Relaxed structures from a DFT study of an O vacancy near the interface of amorphous HfO2 on amorphous SiO2

They can include metastable forms and reference structures, such as a clean host or a free molecule. Learned potentials proposed many of the starting structures, and made any amorphous part.

A reaction's end (H2Hf40O149Si35), relaxed in r2SCAN under constraints:
226
Lattice="11 0 0 0 11 0 0 0 24.3671" pbc="T T T"
O 7.031 3.644 0.14
Hf 8.039 7.348 0.135
Si 8.028 2.34 0.21
Hf 3.262 10.695 0.259
O 0.789 8.591 0.47
O 1.185 3.267 0.553
O 7.061 1.185 0.897
Hf 4.336 7.56 0.929
O 9.349 2.79 1.076
Hf 10.608 4.651 1.148
Hf 10.785 10.188 1.241
O 1.528 0.21 1.312
O 8.734 5.725 1.298
O 6.254 8.034 1.269
O 9.049 8.649 1.447
Hf 7.326 10.062 1.515
O 3.939 0.815 1.864
O 3.415 9.23 1.884
O 9.134 0.151 1.968
Hf 2.228 2.102 2.051
O 4.183 3.271 2.367
O 0.57 5.936 2.357
O 3.376 6.672 2.468
Hf 5.674 1.879 2.575
O 7.407 2.905 2.882
O 5.838 10.756 2.862
O 0.291 1.69 3.028
Hf 7.793 4.893 2.964
O 0.224 9.055 2.992
Hf 9.317 1.906 3.108
O 9.791 4.166 3.207
Hf 1.657 7.596 3.303
O 1.803 3.687 3.353
O 5.843 5.423 3.376
O 7.672 9.267 3.383
Hf 3.814 4.908 3.531
Hf 9.381 8.261 3.544
Hf 3.686 10.438 3.521
O 2.595 1.059 3.931
O 8.199 6.644 3.973
O 8.296 0.617 4.384
Hf 0.333 4.998 4.389
O 5.504 1.66 4.546
O 2.757 8.787 4.51
O 2.173 5.998 4.637
O 10.877 7.056 4.6
Hf 6.666 10.248 4.829
Hf 1.148 2.02 4.998
O 10.013 2.434 5.185
O 7.522 4.435 5.155
O 4.672 10.284 5.229
O 3.943 3.918 5.274
Hf 6.528 6.343 5.301
O 6.145 8.303 5.327
O 9.344 8.963 5.488
O 4.53 6.356 5.6
O 0.354 0.203 5.702
O 1.309 3.888 5.819
Hf 9.29 0.313 6.121
O 10.101 5.228 6.142
Hf 4.569 2.216 6.217
Hf 4.184 8.447 6.208
Hf 8.807 3.654 6.402
Hf 9.893 7.267 6.524
O 2.527 1.643 6.559
Hf 2.842 5.235 6.582
O 7.379 10.624 6.672
O 7.86 6.64 6.892
O 8.471 1.819 7.136
O 0.596 8.071 7.221
Hf 0.979 10.066 7.226
O 2.929 9.847 7.271
O 6.065 2.959 7.354
O 3.207 7.08 7.514
O 4.955 0.68 7.553
O 9.956 10.369 7.829
O 3.495 3.725 7.89
O 1.286 5.553 7.946
O 5.142 8.765 7.96
Hf 6.88 0.972 8.2
O 0.162 2.979 8.187
Hf 1.967 2.21 8.395
O 8.732 4.212 8.399
O 5.612 5.762 8.362
O 1.132 0.373 8.758
Hf 7.637 6.064 8.864
O 9.681 6.66 8.862
Hf 10.748 4.727 9.017
Hf 1.78 7.348 8.989
Hf 4.134 10.463 8.99
Hf 5.207 3.88 9.151
Hf 4.801 7.424 9.438
O 6.229 10.463 9.508
O 8.61 1.102 9.576
O 3.451 1.51 9.61
O 3.176 8.733 9.628
O 0.48 8.876 9.709
O 6.256 2.235 9.792
O 6.905 7.616 9.82
Hf 10.271 10.843 9.794
O 3.287 6.185 10.072
O 6.95 4.632 10.183
Hf 8.127 2.979 10.308
H 1.558 3.593 10.426
O 0.746 6.088 10.427
O 9.103 9.323 10.649
O 9.916 3.882 10.733
Hf 10.341 7.614 10.84
O 4.13 3.859 10.874
Hf 7.09 9.387 10.954
O 10.907 1.157 11.143
O 4.154 10.761 11.17
O 5.075 8.428 11.332
Hf 2.46 4.965 11.542
Hf 3.921 1.884 11.607
O 8.866 6.637 11.83
H 2.326 3.094 12.139
O 7.371 10.94 12.099
Si 4.189 9.52 12.202
O 8.334 2.35 12.286
Hf 10.543 2.651 12.298
O 0.374 7.739 12.506
O 5.666 1.919 12.639
O 2.608 0.963 12.746
Si 7.133 1.302 12.897
O 0.701 4.295 12.998
O 7.213 8.233 12.953
O 2.857 9.068 13.014
O 3.276 5.914 13.119
Si 8.353 7.085 13.275
O 5.223 9.873 13.434
O 0.286 1.826 13.902
Si 1.751 1.201 14.069
O 7.716 5.873 14.137
Si 0.047 7.527 14.063
Si 6.122 8.726 14.115
O 9.452 7.867 14.186
O 5.27 7.377 14.342
O 9.53 3.998 14.351
Si 4.227 6.105 14.398
O 7.451 1.007 14.469
Si 0.116 4.512 14.518
Si 2.268 9.357 14.514
O 5.004 4.687 14.619
O 0.197 6.078 14.719
O 1.531 10.758 14.722
O 1.1 8.348 14.935
O 2.663 2.144 15.016
Si 8.31 4.761 15.159
O 7.051 9.434 15.241
O 3.444 9.31 15.637
O 7.133 3.813 15.735
Si 7.607 10.934 15.661
O 3.457 6.369 15.817
O 0.633 3.88 15.899
Si 5.525 3.953 15.971
O 9.132 10.994 16.234
O 4.884 2.499 16.267
O 9.016 5.476 16.415
Si 3.354 2.023 16.461
O 6.69 0.331 16.929
O 0.282 1.44 16.917
O 3.182 0.541 17.044
Si 3.38 9.958 17.122
Si 0.87 2.947 17.193
O 5.043 4.848 17.249
Si 4.257 6.277 17.228
O 5.457 7.357 17.357
Si 9.963 0.661 17.462
O 2.467 2.946 17.463
O 4.766 9.773 17.873
Si 8.922 5.71 18.003
O 2.341 9.14 18.051
Si 6.184 10.421 18.15
O 9.116 1.789 18.297
O 3.224 6.599 18.426
O 7.69 6.611 18.39
O 0.131 3.47 18.539
O 10.249 6.476 18.483
O 7.106 9.119 18.462
Si 6.493 7.616 18.575
O 10.32 10.526 18.562
O 8.673 4.316 18.77
Si 9.656 3.095 19.105
Si 2.599 7.94 19.119
O 6.063 0.339 19.448
O 1.204 7.558 19.755
Si 10.665 7.182 19.868
O 5.848 7.279 20.022
Si 9.895 10.158 20.085
O 9.849 8.548 20.2
O 3.557 8.433 20.347
O 8.455 10.766 20.485
Si 7.045 0.515 20.694
O 9.665 2.885 20.722
O 7.205 2.103 20.86
O 10.438 6.122 21.081
Si 4.703 7.581 21.123
O 10.973 10.831 21.104
Si 8.36 2.862 21.682
O 3.991 6.239 21.697
O 6.315 10.925 21.995
O 7.815 4.326 22.087
O 5.428 8.447 22.305
O 1.036 7.478 22.521
Si 0.442 0.27 22.582
O 0.98 1.819 22.59
Si 10.664 6.552 22.631
O 5.201 4.174 22.719
O 2.601 4.066 22.764
Si 3.877 5.108 22.877
O 1.75 10.234 22.94
Si 6.121 9.726 23.028
O 8.569 2.032 23.072
O 9.418 7.42 23.133
Si 6.674 4.602 23.218
Si 1.946 2.773 23.509
Si 1.621 8.607 23.478
O 6.719 6.136 23.64
O 10.842 5.334 23.684
O 3.197 8.548 23.849
O 7.498 9.353 23.814
O 10.422 10.914 23.755
O 3.04 1.754 24.15
O 3.902 5.887 24.288
O 5.207 10.275 24.256

A reaction's end (H2Hf40O149Si35), relaxed in r2SCAN:
226
Lattice="11 0 0 0 11 0 0 0 24.3671" pbc="T T T"
O 7.029 3.679 0.075
Hf 8.006 7.361 0.11
Si 7.978 2.353 0.169
Hf 3.264 10.752 0.236
O 0.743 8.674 0.493
O 1.155 3.262 0.569
O 7.011 1.239 0.919
Hf 4.298 7.592 0.903
O 9.299 2.789 1.051
Hf 10.57 4.641 1.129
O 6.215 8.02 1.212
O 1.552 0.25 1.281
Hf 10.769 10.302 1.288
O 8.69 5.807 1.411
O 9.007 8.698 1.398
Hf 7.255 10.095 1.483
O 3.935 0.879 1.868
O 3.399 9.272 1.873
O 9.037 0.147 1.971
Hf 2.185 2.104 2.081
O 0.609 5.894 2.289
O 4.156 3.357 2.49
O 3.404 6.704 2.478
Hf 5.636 1.946 2.684
O 7.364 2.997 2.943
O 5.808 10.801 2.912
O 0.197 1.546 2.983
O 0.185 9.11 2.97
Hf 9.251 1.902 3.095
Hf 7.848 4.967 3.117
O 9.789 4.149 3.204
Hf 1.619 7.63 3.243
O 7.548 9.191 3.316
O 1.614 3.554 3.415
Hf 9.318 8.288 3.437
Hf 3.686 10.459 3.503
Hf 3.941 5.045 3.646
O 5.921 5.485 3.552
O 2.541 1.03 3.936
O 8.279 6.657 4.231
Hf 0.359 5 4.336
O 8.197 0.619 4.362
O 10.889 7.109 4.446
O 2.727 8.781 4.477
O 5.383 1.7 4.633
O 2.165 6.005 4.61
Hf 6.653 10.163 4.851
Hf 1.119 2.016 5.009
O 9.984 2.389 5.191
O 4.658 10.209 5.214
O 3.88 3.892 5.326
O 9.272 9.07 5.341
O 7.566 4.428 5.376
O 6.138 8.222 5.406
O 4.477 6.314 5.547
Hf 6.534 6.268 5.592
O 0.268 0.209 5.68
O 1.264 3.897 5.835
O 10.142 5.306 6.03
Hf 9.195 0.383 6.103
Hf 4.127 8.394 6.135
Hf 4.461 2.201 6.342
Hf 9.848 7.328 6.284
Hf 8.982 3.674 6.512
O 2.441 1.611 6.627
Hf 2.771 5.185 6.585
O 7.31 10.683 6.696
O 8.008 6.787 7.006
O 0.485 8.115 7.126
O 8.374 1.877 7.168
Hf 0.839 10.153 7.239
O 2.779 9.705 7.363
O 4.93 0.554 7.49
O 3.218 7.029 7.487
O 5.904 2.911 7.617
O 9.817 10.371 7.787
O 5.112 8.771 7.875
O 3.415 3.731 7.961
O 1.248 5.602 7.958
O 0.126 3.082 8.129
O 5.819 5.774 8.114
Hf 6.778 1.018 8.244
O 8.833 4.309 8.439
Hf 1.9 2.25 8.537
O 0.921 0.456 8.745
Hf 1.693 7.501 8.764
Hf 7.769 6.066 8.926
Hf 4.072 10.36 8.94
O 9.793 6.615 9.122
Hf 10.828 4.751 9.161
Hf 5.105 4.034 9.282
Hf 4.913 7.394 9.33
O 3.49 1.297 9.461
O 8.446 1.159 9.645
O 0.439 8.995 9.615
O 6.135 10.47 9.576
O 3.207 8.524 9.674
O 6.937 7.637 9.795
Hf 10.124 10.848 9.793
O 3.867 5.807 9.978
O 5.986 2.264 10.104
H 1.399 3.928 10.215
O 6.916 4.643 10.19
H 1.46 1.944 10.361
O 1.075 6.324 10.416
Hf 8.037 2.938 10.592
O 9.067 9.297 10.66
O 9.973 3.695 10.8
Hf 10.407 7.695 10.858
O 3.795 3.64 11.027
Hf 7.06 9.375 10.999
O 5.119 8.348 11.317
O 3.984 10.619 11.256
O 10.572 0.875 11.401
Hf 4.194 1.683 11.423
Hf 2.604 5.244 11.534
Hf 0.432 2.583 11.709
O 8.938 6.6 11.762
Si 4.197 9.349 12.235
O 7.316 10.9 12.189
O 7.85 2.468 12.44
O 2.409 1.714 12.468
O 0.407 7.722 12.53
O 1.137 4.351 12.779
O 5.44 1.605 12.932
O 7.283 8.157 12.955
O 2.835 8.919 12.982
Si 7.006 1.219 13.062
O 3.53 6.072 13.067
Si 8.394 6.952 13.227
O 5.236 9.707 13.463
O 0.434 2.336 13.847
Si 1.77 1.4 13.943
O 7.705 5.732 14.023
O 1.363 10.852 14.046
Si 0.099 7.353 14.072
O 9.493 7.61 14.218
Si 6.25 8.669 14.163
O 9.631 4.022 14.267
Si 0.284 4.224 14.331
Si 2.074 9.433 14.338
O 0.437 5.871 14.53
Si 4.36 6.106 14.453
O 7.464 0.952 14.593
O 5.026 4.627 14.632
O 5.452 7.327 14.55
O 0.982 8.409 14.917
O 2.822 1.844 15.05
Si 8.414 4.712 15.085
O 7.207 9.396 15.246
O 3.189 9.639 15.475
O 7.217 3.799 15.729
Si 7.815 10.86 15.711
O 3.495 6.347 15.819
O 0.74 3.848 15.866
Si 5.61 3.895 15.97
O 9.393 10.951 16.116
O 4.993 2.423 16.281
O 9.086 5.497 16.332
Si 3.466 1.946 16.529
O 0.456 1.405 16.906
Si 3.454 9.983 17.016
O 7.124 0.211 17.123
Si 0.978 2.949 17.169
O 5.072 4.784 17.237
O 3.247 0.553 17.301
Si 4.183 6.149 17.281
O 5.012 9.783 17.257
Si 10.106 0.643 17.41
O 2.585 2.986 17.402
O 5.263 7.294 17.633
Si 8.954 5.711 17.917
O 2.583 9.024 17.965
Si 6.251 10.298 18.103
O 9.235 1.797 18.177
O 7.622 6.495 18.253
O 3.043 6.38 18.414
O 0.238 3.438 18.535
O 10.216 6.557 18.457
O 7.003 8.967 18.637
O 10.378 10.525 18.556
O 8.78 4.313 18.694
Si 6.455 7.448 18.704
Si 9.732 3.078 19.044
Si 2.64 7.832 19.061
O 5.899 0.192 19.395
O 1.2 7.69 19.713
Si 10.671 7.238 19.843
Si 9.856 10.185 20.058
O 5.967 7.04 20.198
O 3.693 8.309 20.214
O 9.825 8.578 20.207
O 8.377 10.768 20.341
Si 6.941 0.46 20.596
O 9.611 2.823 20.654
O 7.124 2.047 20.758
O 10.476 6.162 21.051
O 10.862 10.884 21.13
Si 4.735 7.489 21.15
Si 8.283 2.804 21.591
O 3.903 6.229 21.727
O 6.271 10.883 21.938
O 7.743 4.278 21.971
O 5.372 8.429 22.327
Si 0.381 0.313 22.592
O 0.934 1.856 22.589
Si 10.644 6.571 22.616
O 1.015 7.501 22.559
O 5.16 4.179 22.706
O 2.547 4.09 22.788
Si 3.838 5.103 22.902
O 1.692 10.274 22.924
O 8.48 2.012 23.015
Si 6.093 9.717 23.007
Si 6.658 4.601 23.142
O 9.393 7.434 23.111
Si 1.911 2.784 23.515
O 6.751 6.138 23.543
Si 1.567 8.664 23.496
O 10.771 5.337 23.669
O 3.151 8.606 23.847
O 7.475 9.359 23.784
O 10.385 10.989 23.794
O 3.037 1.777 24.108
O 3.895 5.896 24.303
O 5.217 10.292 24.26

A reaction's end (H2Hf40O149Si35), relaxed in r2SCAN:
226
Lattice="11 0 0 0 11 0 0 0 24.3671" pbc="T T T"
Si 8.019 2.32 0.233
O 7.014 3.618 0.165
Hf 8.003 7.342 0.158
Hf 3.231 10.721 0.304
O 0.79 8.576 0.515
O 1.13 3.26 0.565
O 7.073 1.162 0.945
Hf 4.308 7.575 0.942
O 9.335 2.772 1.102
Hf 10.586 4.656 1.149
O 8.698 5.717 1.324
O 6.226 8.052 1.283
Hf 10.778 10.178 1.26
O 1.481 0.244 1.373
O 9.022 8.644 1.472
Hf 7.317 10.052 1.559
O 3.915 0.833 1.914
O 3.394 9.258 1.899
O 9.16 0.144 2.039
Hf 2.231 2.167 2.104
O 0.505 5.992 2.334
O 4.248 3.267 2.385
O 3.362 6.703 2.485
Hf 5.682 1.868 2.648
O 7.42 2.889 2.948
O 5.811 10.74 2.899
Hf 7.793 4.888 3.003
O 0.198 9.077 3.029
O 0.323 1.819 3.139
Hf 9.304 1.891 3.159
O 1.911 3.905 3.157
O 9.789 4.146 3.233
Hf 1.627 7.611 3.304
O 5.871 5.432 3.399
O 7.639 9.244 3.418
Hf 3.798 4.918 3.51
Hf 3.651 10.46 3.55
Hf 9.362 8.263 3.575
O 2.577 1.106 4.003
O 8.206 6.625 4.031
Hf 0.352 4.988 4.335
O 8.255 0.58 4.425
O 2.74 8.791 4.51
O 5.466 1.645 4.615
O 10.866 7.047 4.592
O 2.154 6.029 4.651
Hf 6.634 10.229 4.875
Hf 1.073 1.881 5.143
O 9.957 2.313 5.25
O 7.51 4.409 5.237
O 4.636 10.259 5.25
O 3.944 3.914 5.258
Hf 6.52 6.314 5.339
O 6.121 8.28 5.367
O 9.321 8.947 5.522
O 4.504 6.354 5.57
O 1.312 3.821 5.695
O 0.319 0.113 5.868
O 10.118 5.184 6.109
Hf 9.231 0.28 6.187
Hf 4.144 8.428 6.182
Hf 4.495 2.222 6.281
Hf 8.838 3.62 6.446
Hf 2.833 5.222 6.53
Hf 9.907 7.213 6.504
O 2.495 1.653 6.675
O 7.323 10.605 6.738
O 7.891 6.635 6.914
O 8.369 1.804 7.163
O 0.594 8.024 7.207
O 2.84 9.825 7.324
O 4.94 0.619 7.518
O 5.988 2.929 7.5
O 3.248 7.037 7.525
Hf 0.867 10.003 7.467
O 1.252 5.556 7.845
O 3.488 3.737 7.861
O 5.116 8.784 7.94
O 9.842 10.387 7.942
O 0.059 2.904 8.045
Hf 6.798 0.988 8.237
O 5.66 5.77 8.301
O 8.71 4.19 8.431
Hf 1.909 2.238 8.518
O 1.021 0.418 8.935
Hf 7.688 6.055 8.871
O 9.734 6.61 8.869
Hf 10.818 4.638 8.991
Hf 1.81 7.272 8.961
Hf 4.056 10.415 8.953
Hf 5.139 3.95 9.151
Hf 4.835 7.409 9.385
O 3.475 1.396 9.532
O 8.502 1.183 9.633
H 1.639 3.905 9.556
O 0.519 8.826 9.616
O 6.141 10.502 9.604
O 3.189 8.662 9.658
O 6.943 7.655 9.751
Hf 10.149 10.967 9.899
O 6.096 2.256 9.97
O 3.356 6.096 10.044
O 6.885 4.664 10.204
Hf 8.091 3.042 10.397
O 0.809 6.035 10.418
O 9.869 3.946 10.744
O 9.132 9.309 10.659
Hf 10.356 7.603 10.763
O 3.96 3.727 10.861
Hf 7.102 9.372 10.954
O 10.737 1.202 11.286
H 1.173 3.328 11.291
O 5.135 8.397 11.284
O 3.98 10.701 11.295
Hf 4.341 1.764 11.431
Hf 2.401 4.918 11.512
O 8.846 6.614 11.71
O 7.495 10.913 12.118
Si 4.199 9.381 12.196
O 8.357 2.424 12.357
Hf 10.622 2.823 12.379
O 0.363 7.644 12.457
O 2.769 2.061 12.553
O 5.809 1.826 12.77
O 7.217 8.191 12.903
Si 7.301 1.262 12.959
O 3.383 5.824 13.033
O 2.926 8.75 12.969
O 0.915 4.401 13.226
Si 8.343 7.015 13.17
O 5.228 9.788 13.425
Si 1.999 1.551 13.873
O 0.429 1.839 13.888
O 7.706 5.791 14.014
Si 0.034 7.636 14.026
O 2.251 10.981 14.016
O 9.418 7.774 14.117
Si 6.166 8.666 14.108
O 5.332 7.308 14.349
Si 2.304 9.431 14.323
O 9.683 4.166 14.398
Si 4.282 6.027 14.351
O 7.651 0.943 14.509
O 5.058 4.613 14.609
Si 0.261 4.715 14.683
O 0.846 8.856 14.694
O 0.396 6.304 14.87
O 2.729 2.326 15.077
Si 8.343 4.805 15.137
O 7.114 9.381 15.215
O 3.271 9.222 15.603
O 7.21 3.802 15.722
Si 7.735 10.847 15.682
O 3.501 6.305 15.77
Si 5.59 3.901 15.969
O 0.674 4.015 16.071
O 4.968 2.442 16.322
O 9.257 10.881 16.265
O 8.941 5.64 16.377
Si 3.411 2.025 16.492
O 6.828 0.269 16.945
O 3.146 0.503 16.926
O 0.334 1.464 16.898
Si 3.355 9.924 17.055
O 5.077 4.806 17.23
Si 4.282 6.233 17.197
Si 0.937 2.95 17.267
O 5.496 7.293 17.38
Si 10.05 0.637 17.47
O 2.535 2.903 17.545
O 4.808 9.758 17.668
Si 8.935 5.721 17.988
O 2.375 9.144 18.075
Si 6.201 10.367 18.113
O 9.167 1.746 18.289
O 3.23 6.584 18.375
O 10.275 6.464 18.471
O 7.714 6.559 18.525
O 7.081 9.058 18.499
O 0.204 3.391 18.645
O 8.741 4.265 18.64
Si 6.495 7.55 18.63
O 10.436 10.531 18.589
Si 9.684 3.058 19.106
Si 2.62 7.913 19.109
O 6.02 0.277 19.415
O 1.23 7.52 19.75
Si 10.683 7.17 19.862
O 5.833 7.218 20.067
Si 9.917 10.154 20.08
O 9.874 8.543 20.181
O 3.576 8.405 20.337
O 8.454 10.754 20.403
Si 7.028 0.468 20.648
O 9.606 2.889 20.723
O 7.169 2.055 20.841
O 10.426 6.127 21.084
O 10.945 10.825 21.145
Si 4.689 7.551 21.158
Si 8.301 2.833 21.682
O 3.951 6.224 21.731
O 6.329 10.86 21.954
O 7.744 4.292 22.088
O 5.409 8.417 22.342
O 0.989 7.509 22.536
Si 0.409 0.27 22.618
O 0.951 1.814 22.613
Si 10.627 6.566 22.637
O 2.557 4.066 22.794
O 5.156 4.157 22.769
Si 3.838 5.099 22.917
Si 6.095 9.719 23.039
O 1.719 10.243 22.988
O 8.528 2.015 23.079
O 9.37 7.42 23.138
Si 6.637 4.576 23.25
Si 1.905 2.772 23.539
Si 1.601 8.611 23.508
O 10.806 5.346 23.687
O 6.697 6.111 23.671
O 10.383 10.908 23.783
O 3.176 8.55 23.863
O 7.462 9.357 23.851
O 3.008 1.772 24.194
O 5.155 10.316 24.22
O 3.869 5.887 24.323

A reaction's end (H2Hf40O149Si35), relaxed in r2SCAN:
226
Lattice="11 0 0 0 11 0 0 0 24.3671" pbc="T T T"
O 7.044 3.652 0.102
Hf 7.988 7.364 0.108
Si 8.015 2.338 0.186
Hf 3.225 10.748 0.303
O 0.777 8.614 0.488
O 1.124 3.28 0.57
O 7.068 1.203 0.937
Hf 4.29 7.582 0.942
O 9.327 2.787 1.069
Hf 10.567 4.674 1.121
O 6.207 8.04 1.231
Hf 10.771 10.223 1.227
O 1.48 0.279 1.351
O 8.672 5.788 1.366
O 9.009 8.694 1.407
Hf 7.294 10.093 1.515
O 3.922 0.863 1.91
O 3.369 9.275 1.907
O 9.144 0.166 2.019
Hf 2.239 2.197 2.107
O 0.539 5.983 2.284
O 4.262 3.306 2.434
O 3.38 6.714 2.51
Hf 5.684 1.906 2.703
O 5.803 10.769 2.911
O 7.416 2.951 2.961
O 0.186 9.111 2.977
O 0.31 1.851 3.116
Hf 9.289 1.92 3.131
Hf 7.815 4.95 3.065
O 1.928 3.904 3.205
O 9.794 4.169 3.208
Hf 1.62 7.653 3.275
O 7.582 9.213 3.342
O 5.896 5.444 3.497
Hf 9.335 8.285 3.472
Hf 3.659 10.484 3.541
Hf 3.821 4.959 3.586
O 2.563 1.112 3.986
O 8.247 6.643 4.158
Hf 0.371 5.02 4.296
O 8.205 0.609 4.378
O 10.871 7.104 4.484
O 2.705 8.821 4.51
O 5.409 1.67 4.654
O 2.14 6.061 4.67
Hf 6.638 10.178 4.861
Hf 1.079 1.921 5.115
O 9.944 2.335 5.246
O 4.642 10.223 5.238
O 3.909 3.899 5.33
O 7.54 4.416 5.34
O 6.123 8.236 5.384
O 9.267 9.022 5.39
Hf 6.509 6.267 5.474
O 4.473 6.329 5.551
O 1.28 3.848 5.711
O 0.251 0.155 5.751
O 10.143 5.265 6.021
Hf 9.162 0.37 6.148
Hf 4.123 8.392 6.145
Hf 9.84 7.28 6.331
Hf 4.453 2.197 6.352
Hf 8.937 3.669 6.497
Hf 2.784 5.19 6.565
O 2.449 1.595 6.687
O 7.282 10.679 6.712
O 7.962 6.72 6.968
O 0.489 8.072 7.148
O 8.342 1.873 7.199
Hf 0.801 10.099 7.337
O 2.756 9.697 7.393
O 4.915 0.555 7.515
O 3.233 7.011 7.504
O 5.886 2.91 7.632
O 9.771 10.359 7.839
O 1.249 5.572 7.926
O 5.101 8.767 7.888
O 3.404 3.726 7.966
O 0.134 3.067 8.082
O 5.774 5.754 8.186
Hf 6.754 1.021 8.273
O 8.819 4.293 8.435
Hf 1.895 2.251 8.587
O 0.887 0.457 8.796
Hf 1.705 7.458 8.774
Hf 7.741 6.047 8.907
Hf 4.058 10.349 8.958
Hf 10.817 4.727 9.124
O 9.783 6.612 9.06
Hf 5.084 4.033 9.295
Hf 4.905 7.384 9.341
O 3.48 1.285 9.494
O 0.44 8.975 9.59
O 6.125 10.461 9.592
O 8.436 1.157 9.674
O 3.198 8.515 9.691
O 6.939 7.632 9.787
Hf 10.091 10.863 9.835
O 3.82 5.816 9.995
O 5.98 2.256 10.117
H 1.405 3.9 10.169
O 6.913 4.633 10.206
H 1.43 1.915 10.394
O 1.041 6.281 10.398
Hf 8.029 2.942 10.609
O 9.067 9.283 10.675
O 9.978 3.679 10.784
Hf 10.396 7.673 10.829
O 3.791 3.637 11.047
Hf 7.054 9.36 11.004
O 5.119 8.336 11.328
O 3.986 10.612 11.279
Hf 4.194 1.676 11.443
O 10.547 0.866 11.459
Hf 2.594 5.236 11.548
Hf 0.412 2.572 11.736
O 8.929 6.577 11.732
O 7.316 10.887 12.195
Si 4.2 9.337 12.25
O 2.406 1.716 12.482
O 7.851 2.46 12.455
O 0.408 7.689 12.5
O 1.122 4.342 12.782
O 5.444 1.594 12.948
O 7.279 8.135 12.948
O 2.837 8.907 12.993
Si 7.01 1.205 13.072
O 3.525 6.059 13.082
Si 8.39 6.927 13.201
O 5.24 9.687 13.479
O 0.441 2.334 13.877
Si 1.778 1.399 13.96
O 7.703 5.706 13.998
Si 0.099 7.338 14.048
O 1.373 10.85 14.059
O 9.492 7.586 14.187
Si 6.261 8.648 14.168
O 9.636 4.014 14.282
Si 0.287 4.218 14.346
Si 2.074 9.425 14.346
O 0.444 5.866 14.532
Si 4.361 6.092 14.465
O 7.467 0.934 14.602
O 5.021 4.611 14.643
O 5.462 7.307 14.56
O 0.965 8.406 14.896
O 2.837 1.84 15.061
Si 8.409 4.707 15.082
O 7.229 9.374 15.243
O 3.182 9.615 15.491
O 7.219 3.789 15.73
Si 7.834 10.839 15.711
O 3.502 6.339 15.833
O 0.749 3.856 15.884
Si 5.614 3.882 15.979
O 9.414 10.948 16.104
O 5.005 2.409 16.299
O 9.062 5.517 16.323
Si 3.477 1.933 16.542
O 0.469 1.405 16.904
Si 3.466 9.969 17.027
O 7.156 0.179 17.132
Si 0.991 2.947 17.179
O 5.082 4.776 17.246
O 3.252 0.539 17.31
Si 4.191 6.138 17.295
O 5.028 9.781 17.254
Si 10.12 0.639 17.404
O 2.598 2.977 17.413
O 5.267 7.286 17.652
Si 8.951 5.708 17.913
O 2.607 9.011 17.986
Si 6.264 10.286 18.113
O 9.251 1.787 18.181
O 7.625 6.485 18.285
O 3.052 6.363 18.43
O 10.219 6.552 18.445
O 0.252 3.43 18.547
O 10.393 10.514 18.542
O 8.79 4.3 18.675
Si 6.453 7.434 18.731
O 6.997 8.954 18.67
Si 9.742 3.072 19.046
Si 2.648 7.815 19.078
O 5.92 0.198 19.394
O 1.199 7.675 19.709
Si 10.668 7.234 19.832
Si 9.876 10.184 20.046
O 5.961 7.018 20.221
O 3.687 8.286 20.246
O 9.827 8.577 20.195
O 8.405 10.78 20.34
Si 6.962 0.46 20.597
O 9.618 2.832 20.659
O 7.138 2.047 20.771
O 10.454 6.166 21.044
O 10.905 10.871 21.106
Si 4.739 7.477 21.181
Si 8.296 2.803 21.605
O 3.915 6.22 21.776
O 6.295 10.879 21.936
O 7.745 4.27 21.998
O 5.386 8.431 22.339
O 1.008 7.509 22.529
Si 0.397 0.29 22.579
O 0.948 1.833 22.602
Si 10.631 6.586 22.605
O 5.162 4.155 22.746
O 2.552 4.077 22.811
Si 3.844 5.085 22.944
O 1.708 10.26 22.948
O 8.508 2.01 23.026
Si 6.072 9.737 23.021
O 9.382 7.448 23.113
Si 6.66 4.579 23.173
Si 1.894 2.782 23.542
Si 1.596 8.636 23.487
O 6.74 6.121 23.566
O 10.772 5.354 23.655
O 10.373 10.936 23.749
O 7.449 9.379 23.819
O 3.168 8.575 23.864
O 3.007 1.793 24.191
O 5.159 10.334 24.229
O 3.901 5.873 24.351
